Relaxed surfaces of K2CuSb2Zn (P-6m2)

Miller indices refer to the conventional cell with roughly a = 4.5 Å, c = 10.3 Å. A slab's termination, or an adsorbate's site, needn't be the most stable one. Unless it was free, the lattice is the bulk crystal's, which may come from another functional.

A (11-22) slab (6 Cu, 12 K, 12 Sb and 6 Zn atoms, net moment 1.7 μB), relaxed in r2SCAN+rVV10:
36
Lattice="7.6506 0 0 0 11.4189 0 0 0 27.7271" pbc="T T F"
K 7.407 7.237 7.85
Sb 6.236 3.895 8.241
Sb 4.844 9.455 8.717
K 3.65 6.004 9.246
Zn 0.81 3.674 9.253
K 7.541 0.457 9.536
Zn 5.289 3.135 10.523
Cu 6.238 8.823 10.727
Sb 2.658 3.087 10.827
Cu 3.7 8.626 10.76
Sb 1.138 8.694 10.918
K 7.566 5.561 11.899
K 3.813 11.414 11.861
Sb 6.388 2.255 12.724
Zn 1.303 2.272 12.878
Cu 2.573 8.006 12.856
Sb 5.119 8.02 12.904
K 3.845 4.741 13.821
K 0.019 10.408 13.906
Zn 5.128 1.458 14.849
Sb 1.294 7.129 14.823
Cu 6.398 7.143 14.871
Sb 2.563 1.476 15.004
K 3.74 9.588 15.828
K 7.638 3.735 15.866
Sb 4.964 6.455 16.809
Sb 6.483 0.643 16.9
Cu 2.413 6.326 17
Cu 7.525 6.524 16.967
Zn 1.463 0.595 17.204
K 3.716 3.273 18.191
Zn 4.635 0.056 18.474
K 7.476 9.145 18.481
Sb 1.019 5.695 19.01
Sb 2.41 11.254 19.486
K 3.582 7.912 19.877

A (11-22) slab (6 Cu, 12 K, 12 Sb and 6 Zn atoms, net moment 2.2 μB), relaxed in r2SCAN+rVV10 with the first 12 atoms held:
36
Lattice="7.6506 0 0 0 11.4189 0 0 0 26.7877" pbc="T T F"
K 0 0.656 11.853
K 3.825 6.491 11.906
Sb 2.55 3.147 12.898
Zn 5.1 3.147 12.898
Sb 1.275 8.856 12.898
Cu 6.375 8.856 12.898
K 0 5.637 13.942
K 3.825 11.221 13.89
Zn 1.275 2.292 14.934
Sb 6.375 2.292 14.934
Cu 2.55 8.002 14.934
Sb 5.1 8.002 14.934
K 0.098 2.32 7.805
K 3.727 8.279 7.889
Sb 2.384 4.94 8.418
Sb 1.283 10.593 8.637
Zn 4.678 4.592 9.243
Cu 6.621 10.323 9.367
K 3.799 1.357 9.849
K 0.042 7.303 9.892
Zn 1.508 4.052 10.71
Cu 2.377 9.721 10.747
Sb 6.502 3.933 10.817
Sb 4.911 9.6 10.971
K 3.824 4.586 16.004
K 7.576 10.4 15.955
Sb 2.658 1.38 16.912
Sb 1.185 7.25 16.874
Cu 6.309 7.266 17.066
Cu 3.711 7.479 17.07
Zn 5.289 1.52 17.192
Zn 0.766 1.003 18.498
K 7.606 4.227 18.478
K 3.534 10.028 19.041
Sb 4.933 6.633 19.059
Sb 6.183 0.876 19.502

A (11-23) slab (12 Cu, 24 K, 24 Sb and 12 Zn atoms, net moment 3.7 μB), relaxed in r2SCAN+rVV10:
72
Lattice="7.6506 0 0 0 24.8822 0 0 0 26.7757" pbc="T T F"
K 6.737 20.174 7.238
Sb 1.249 23.123 7.692
Sb 6.147 16.885 8.227
Sb 2.428 4.63 8.3
K 3.721 7.98 8.319
K 3.753 0.83 8.85
K 7.584 13.359 8.97
Zn 4.686 4.14 9.148
Zn 0.789 16.582 9.088
Sb 1.28 10.186 9.488
Cu 0.002 22.097 9.58
Cu 2.594 22.358 9.642
Sb 5.114 22.351 9.846
K 0.026 6.668 10.119
K 3.777 19.042 10.084
Zn 1.516 3.364 10.34
Cu 6.658 9.785 10.264
Zn 5.232 15.745 10.337
Sb 2.61 15.629 10.536
Sb 6.534 3.233 10.569
K 3.8 12.24 11.033
K 0.045 24.831 11.06
Cu 2.328 8.964 11.421
Sb 4.847 8.832 11.602
Cu 6.492 21.232 11.601
Sb 1.39 21.288 11.628
K 7.568 17.995 11.975
K 3.774 5.524 12.057
Sb 2.615 2.071 12.326
Sb 6.349 14.502 12.334
Zn 5.194 2.094 12.469
Zn 1.273 14.528 12.46
K 0.022 11.14 13.004
K 3.897 23.575 12.975
Cu 6.411 7.842 13.301
Sb 1.267 7.733 13.415
Sb 5.092 20.181 13.361
Cu 2.586 20.072 13.474
K 0.072 4.339 13.801
K 3.847 16.773 13.771
Zn 1.369 0.938 14.307
Zn 5.098 13.385 14.315
Sb 6.44 0.96 14.449
Sb 2.523 13.412 14.442
K 7.6 22.39 14.719
K 3.742 9.918 14.801
Sb 5.215 6.626 15.147
Cu 2.666 6.682 15.175
Sb 1.022 19.081 15.173
Cu 6.153 18.95 15.355
K 3.87 3.083 15.715
K 7.625 15.674 15.743
Sb 6.435 12.284 16.24
Sb 2.708 24.681 16.207
Zn 1.407 12.169 16.439
Zn 5.341 24.55 16.436
Cu 2.833 18.129 16.512
K 7.603 8.872 16.692
K 3.852 21.246 16.656
Sb 1.289 5.563 16.93
Cu 6.419 5.556 17.134
Cu 3.827 5.817 17.195
Sb 5.105 17.728 17.287
Zn 0.861 23.773 17.628
Zn 4.615 11.332 17.688
K 3.759 14.555 17.806
K 7.579 2.202 17.926
Sb 2.322 11.029 18.549
K 7.546 19.934 18.457
Sb 6.253 23.284 18.476
Sb 5.075 4.791 19.084
K 2.911 7.739 19.538

A (11-24) slab (7 Cu, 14 K, 14 Sb and 7 Zn atoms, net moment 2.5 μB), relaxed in r2SCAN+rVV10:
42
Lattice="7.6506 0 0 0 13.745 0 0 0 25.7991" pbc="T T F"
Sb 6.244 5.646 7.439
K 0.032 1.982 7.545
K 7.526 8.962 7.802
Sb 1.335 12.469 7.913
Zn 0.881 5.145 8.197
Cu 6.658 11.97 8.462
Zn 5.342 4.126 9.296
Sb 2.718 3.931 9.389
K 3.936 0.503 9.462
K 3.806 7.434 9.486
Cu 2.395 10.889 9.524
Sb 4.901 10.78 9.693
Zn 1.363 2.579 11.114
Sb 6.43 2.559 11.067
Sb 1.238 9.417 11.216
Cu 6.35 9.439 11.242
K 7.601 6.086 11.281
K 0.043 12.862 11.361
K 3.803 4.668 12.802
Sb 2.614 1.195 12.9
Zn 5.192 1.195 12.9
Cu 2.523 8.067 12.9
Sb 5.034 8.067 12.9
K 3.803 11.466 12.998
K 0.043 3.273 14.439
K 7.601 10.048 14.518
Sb 1.238 6.718 14.583
Cu 6.35 6.695 14.557
Zn 1.363 13.555 14.685
Sb 6.43 13.576 14.732
Sb 4.901 5.354 16.106
K 3.936 1.886 16.337
Cu 2.395 5.245 16.276
K 3.806 8.7 16.313
Sb 2.718 12.203 16.41
Zn 5.342 12.008 16.503
Cu 6.658 4.164 17.337
Zn 0.881 10.989 17.603
Sb 1.335 3.665 17.886
K 7.526 7.172 17.997
K 0.032 0.407 18.254
Sb 6.244 10.489 18.361

A (0001) slab (2 Cu, 4 K, 4 Sb and 2 Zn atoms, net moment 0.3 μB), relaxed in r2SCAN+rVV10 with the first 2 atoms held:
12
Lattice="4.4171 0 0 0 7.6506 0 0 0 26.09" pbc="T T F"
K 0 0 12.909
K 2.209 3.825 12.909
K 0 0.085 8.073
Sb 0 5.078 10.273
Cu 2.209 6.369 10.294
Sb 2.209 1.296 10.389
Cu 0 2.558 10.432
Zn 0 5.114 15.502
Sb 2.209 6.379 15.535
Zn 2.209 1.245 15.686
Sb 0 2.539 15.713
K 2.209 3.932 17.912

A (11-21) slab (10 Cu, 20 K, 20 Sb and 10 Zn atoms, net moment 2.5 μB), relaxed in r2SCAN+rVV10 with the first 20 atoms held:
60
Lattice="11.4189 0 0 -5.1258 14.4171 0 0 0 26.3675" pbc="T T F"
K 6.491 2.308 11.577
K 3.928 9.516 11.577
Cu 9.71 0.746 12.103
Sb 8.002 5.552 12.103
Cu 7.147 7.954 12.103
Sb 5.439 12.76 12.103
K -0.198 3.989 12.629
K -2.761 11.198 12.629
Zn 4.001 0.069 13.184
Sb 3.147 2.472 13.184
Zn 1.438 7.278 13.184
Sb 0.584 9.681 13.184
K 4.782 5.76 13.738
K 2.22 12.969 13.738
Sb 8.856 1.795 14.265
Cu 8.002 4.198 14.265
Sb 6.293 9.004 14.265
Cu 5.439 11.407 14.265
K 0.656 0.233 14.791
K -1.907 7.442 14.791
Sb 6.002 13.235 7.793
K 0.841 4.111 8.212
K -2.157 11.542 8.243
Sb 1 10 8.405
Sb 4.142 3.029 8.521
K 2.453 13.161 8.533
Zn 4.625 0.768 9.347
Zn 1.911 7.926 9.336
K 5.666 6.158 9.358
Cu 6.194 11.796 9.845
Sb 9.944 2.041 9.864
Cu 5.053 14.013 9.949
Sb 7.006 9.485 10.127
Cu 8.707 4.083 10.294
K 1.639 0.57 10.546
K -1.235 7.768 10.471
Zn 0.553 10.792 10.818
Zn 3.297 3.661 10.873
Sb 2.307 6.109 11.015
Sb -0.259 13.308 11.005
Sb 1.454 5.787 15.334
Sb -0.963 13.077 15.384
Zn 2.372 3.32 15.516
Zn -0.225 10.539 15.517
K 2.943 9.174 15.808
K 5.729 2.114 15.867
Cu 8.994 0.066 15.969
Sb 7.136 5.351 16.322
Cu 6.365 7.666 16.416
Cu 5.711 10.078 16.484
Sb 4.962 12.408 16.598
Zn 3.17 0.301 17.006
K -1.082 3.614 17.014
Zn 0.554 7.379 17.053
K -3.163 11.296 17.804
Sb 2.246 2.385 17.906
Sb -0.189 9.56 17.901
K 1.667 12.49 18.046
K 3.965 5.492 18.108
Sb 5.606 8.72 18.536
